Relaxed crystal structures

KNa2PO4 (Pmn21), relaxed in r2SCAN:
{"group": "Pmn2_1", "cell": {"a": 7.881, "b": 5.375, "c": 5.397}, "sites": [["Na", "4b", 0.2482, 0.2942, 0.985], ["K", "2a", 0.5, 0.767, 0.975], ["P", "2a", 0, 0.7978, 0.003], ["O", "4b", 0.1623, 0.6874, 0.8847], ["O", "2a", 0, 0.0841, 0.9654], ["O", "2a", 0.5, 0.2595, 0.785]]}

RbNa2PO4 (Pmn21), relaxed in r2SCAN:
{"group": "Pmn2_1", "cell": {"a": 7.955, "b": 5.417, "c": 5.534}, "sites": [["Na", "4b", 0.2469, 0.2997, 0.985], ["Rb", "2a", 0.5, 0.7797, 0.9857], ["P", "2a", 0, 0.7907, -0.0019], ["O", "4b", 0.1595, 0.687, 0.8737], ["O", "2a", 0, 0.0766, 0.9786], ["O", "2a", 0.5, 0.2826, 0.7695]]}

NaLi2PO4 (Pmn21), relaxed in r2SCAN:
{"group": "Pmn2_1", "cell": {"a": 6.83, "b": 5.001, "c": 4.897}, "sites": [["Li", "4b", 0.249, 0.3163, 0.985], ["Na", "2a", 0.5, 0.7868, 0.9676], ["P", "2a", 0, 0.8068, -0.0045], ["O", "4b", 0.1851, 0.6789, 0.8713], ["O", "2a", 0, 0.1122, 0.9392], ["O", "2a", 0.5, 0.239, 0.8085]]}

Na3PO4 (R3c), relaxed in r2SCAN:
{"group": "R3c", "cell": {"a": 8.23, "c": 9.984}, "sites": [["P", "6a", 0, 0, 0], ["O", "6a", 0, 0, 0.1551], ["O", "18b", 0.1977, 0.1436, 0.9469], ["Na", "18b", 0.0621, 0.7964, 0.2807]]}

KNa5(PO4)2 (P21), relaxed in r2SCAN:
{"group": "P2_1", "cell": {"a": 5.717, "b": 5.481, "c": 14.371, "beta": 89.58}, "sites": [["K", "2a", 0.8264, 0.975, 0.1263], ["Na", "2a", 0.8517, 0.9879, 0.6235], ["Na", "2a", 0.3232, 0.9838, 0.9939], ["Na", "2a", 0.3135, 0.9889, 0.2579], ["Na", "2a", 0.3171, 0.9906, 0.4975], ["Na", "2a", 0.3237, 0.9902, 0.7441], ["P", "2a", 0.8028, 0.9991, 0.8666], ["P", "2a", 0.8143, 0.9944, 0.3835], ["O", "2a", 0.6876, 0.8618, 0.9492], ["O", "2a", 0.71, 0.8982, 0.7732], ["O", "2a", 0.0729, 0.968, 0.8708], ["O", "2a", 0.7406, 0.2735, 0.8745], ["O", "2a", 0.6762, 0.8856, 0.3011], ["O", "2a", 0.7048, 0.91, 0.4771], ["O", "2a", 0.0718, 0.9067, 0.3775], ["O", "2a", 0.8053, 0.2761, 0.3775]]}

KNa2PO4 (Pna21), relaxed in r2SCAN:
{"group": "Pna2_1", "cell": {"a": 10.811, "b": 7.459, "c": 5.496}, "sites": [["K", "4a", 0.0899, 0.1909, 0], ["Na", "4a", 0.1168, 0.4756, 0.5015], ["Na", "4a", 0.1893, 0.9914, 0.5117], ["P", "4a", 0.107, 0.7453, 0.0216], ["O", "4a", 0.0253, 0.1758, 0.5042], ["O", "4a", 0.1045, 0.5511, 0.9183], ["O", "4a", 0.1487, 0.7397, 0.291], ["O", "4a", 0.1986, 0.8611, 0.8754]]}

K2NaPO4 (Pnma), relaxed in r2SCAN:
{"group": "Pnma", "cell": {"a": 11.379, "b": 5.795, "c": 7.322}, "sites": [["K", "4c", 0.0546, 0.25, 0.1765], ["K", "4c", 0.3523, 0.25, 0.9969], ["Na", "4c", 0.3024, 0.25, 0.5118], ["P", "4c", 0.0971, 0.25, 0.7431], ["O", "4c", 0.0966, 0.25, 0.5319], ["O", "4c", 0.4699, 0.25, 0.6816], ["O", "8d", 0.163, 0.0328, 0.8119]]}

RbNa2PO4 (Pna21), relaxed in r2SCAN:
{"group": "Pna2_1", "cell": {"a": 10.756, "b": 7.67, "c": 5.574}, "sites": [["Rb", "4a", 0.0953, 0.1945, 0], ["Na", "4a", 0.1151, 0.4765, 0.49], ["Na", "4a", 0.1868, 0.9894, 0.5022], ["P", "4a", 0.11, 0.7469, 0.0085], ["O", "4a", 0.023, 0.176, 0.4997], ["O", "4a", 0.1061, 0.5597, 0.9002], ["O", "4a", 0.1546, 0.7373, 0.2726], ["O", "4a", 0.2007, 0.8604, 0.8619]]}

KNa5(PO4)2 (P21), relaxed in r2SCAN:
{"group": "P2_1", "cell": {"a": 7.213, "b": 5.495, "c": 11.075, "beta": 90.2}, "sites": [["K", "2a", 0.1879, 0, 0.0755], ["Na", "2a", 0.3349, -0.0543, 0.5604], ["Na", "2a", 0.476, 0.4999, 0.1233], ["Na", "2a", 0.0285, 0.4901, 0.6208], ["Na", "2a", 0.989, 0.5046, 0.196], ["Na", "2a", 0.5028, 0.4998, 0.6979], ["P", "2a", 0.7464, 0.0163, 0.1004], ["P", "2a", 0.7476, 0.0155, 0.599], ["O", "2a", 0.1759, 0.4981, 0.0299], ["O", "2a", 0.3282, 0.4895, 0.532], ["O", "2a", 0.5471, 0.9102, 0.1003], ["O", "2a", 0.9462, 0.9077, 0.6054], ["O", "2a", 0.7408, 0.2849, 0.1407], ["O", "2a", 0.7537, 0.2896, 0.6316], ["O", "2a", 0.87, 0.8744, 0.1896], ["O", "2a", 0.6143, 0.8842, 0.6861]]}

KNa2PO4 (Pna21), relaxed in PBEsol:
{"group": "Pna2_1", "cell": {"a": 10.925, "b": 7.438, "c": 5.523}, "sites": [["K", "4a", 0.0849, 0.1902, 0], ["Na", "4a", 0.1185, 0.4758, 0.5056], ["Na", "4a", 0.1901, 0.991, 0.515], ["P", "4a", 0.105, 0.746, 0.0253], ["O", "4a", 0.0274, 0.1777, 0.504], ["O", "4a", 0.1056, 0.5504, 0.9214], ["O", "4a", 0.1443, 0.7409, 0.2961], ["O", "4a", 0.1958, 0.866, 0.8827]]}

Na3PO4 (Pmn21), relaxed in PBEsol:
{"group": "Pmn2_1", "cell": {"a": 6.823, "b": 5.889, "c": 5.454}, "sites": [["Na", "4b", 0.2444, 0.3213, 0.985], ["Na", "2a", 0.5, 0.8556, 0.9824], ["P", "2a", 0, 0.8182, -0.0077], ["O", "4b", 0.1875, 0.6948, 0.8966], ["O", "2a", 0, 0.0693, 0.9025], ["O", "2a", 0.5, 0.1882, 0.7767]]}

KMgPO4·H2O (Pmn21), relaxed in r2SCAN:
{"group": "Pmn2_1", "cell": {"a": 5.575, "b": 8.226, "c": 4.755}, "sites": [["K", "2a", 0, 0.5413, 0.125], ["Mg", "2a", 0, 0.9831, -0.0013], ["P", "2a", 0, 0.2105, 0.5672], ["O", "2a", 0, 0.1799, 0.2499], ["O", "2a", 0, 0.3915, 0.6296], ["O", "4b", 0.2204, 0.1239, 0.7073], ["O", "2a", 0, 0.7886, 0.6974], ["H", "4b", 0.1394, 0.8015, 0.5754]]}

KMgPO4·H2O (Pc), relaxed in r2SCAN:
{"group": "Pn", "cell": {"a": 5.556, "b": 8.215, "c": 4.79, "beta": 87.32}, "sites": [["K", "2a", 0, 0.5403, 0.125], ["Mg", "2a", 0.0082, 0.9848, 0.9971], ["P", "2a", 0.0029, 0.2108, 0.5666], ["O", "2a", 0.0129, 0.1815, 0.2498], ["O", "2a", 0.0038, 0.3919, 0.629], ["O", "2a", 0.2191, 0.1219, 0.699], ["O", "2a", 0.7765, 0.1255, 0.7086], ["O", "2a", 0.0022, 0.789, 0.7019], ["H", "2a", 0.1088, 0.8092, 0.5371], ["H", "2a", 0.8364, 0.7923, 0.6409]]}

KNa2PO4 (P21/c), relaxed in r2SCAN:
{"group": "P2_1/n", "cell": {"a": 5.479, "b": 10.866, "c": 7.453, "beta": 89.68}, "sites": [["K", "4e", 0.2771, 0.1045, 0.1902], ["Na", "4e", 0.782, 0.1101, 0.4784], ["Na", "4e", 0.7902, 0.1796, 0.9888], ["P", "4e", 0.2868, 0.1105, 0.7426], ["O", "4e", 0.7654, 0.0192, 0.1796], ["O", "4e", 0.1974, 0.1144, 0.5453], ["O", "4e", 0.5651, 0.1358, 0.7447], ["O", "4e", 0.1539, 0.2095, 0.8547]]}

KNa2PO4 (P-421c), relaxed in r2SCAN:
{"group": "P-42_1c", "cell": {"a": 11.516, "c": 6.678}, "sites": [["Na", "2a", 0, 0, 0], ["Na", "2b", 0, 0, 0.5], ["Na", "4d", 0, 0.5, 0.0521], ["Na", "8e", 0.0269, 0.2703, 0.307], ["K", "8e", 0.2164, 0.759, 0.0455], ["P", "8e", 0.0077, 0.7298, 0.7652], ["O", "8e", 0.0121, 0.2083, 0.9679], ["O", "8e", 0.058, 0.8194, 0.6146], ["O", "8e", 0.0932, 0.6263, 0.7943], ["O", "8e", 0.1056, 0.3226, 0.6785]]}
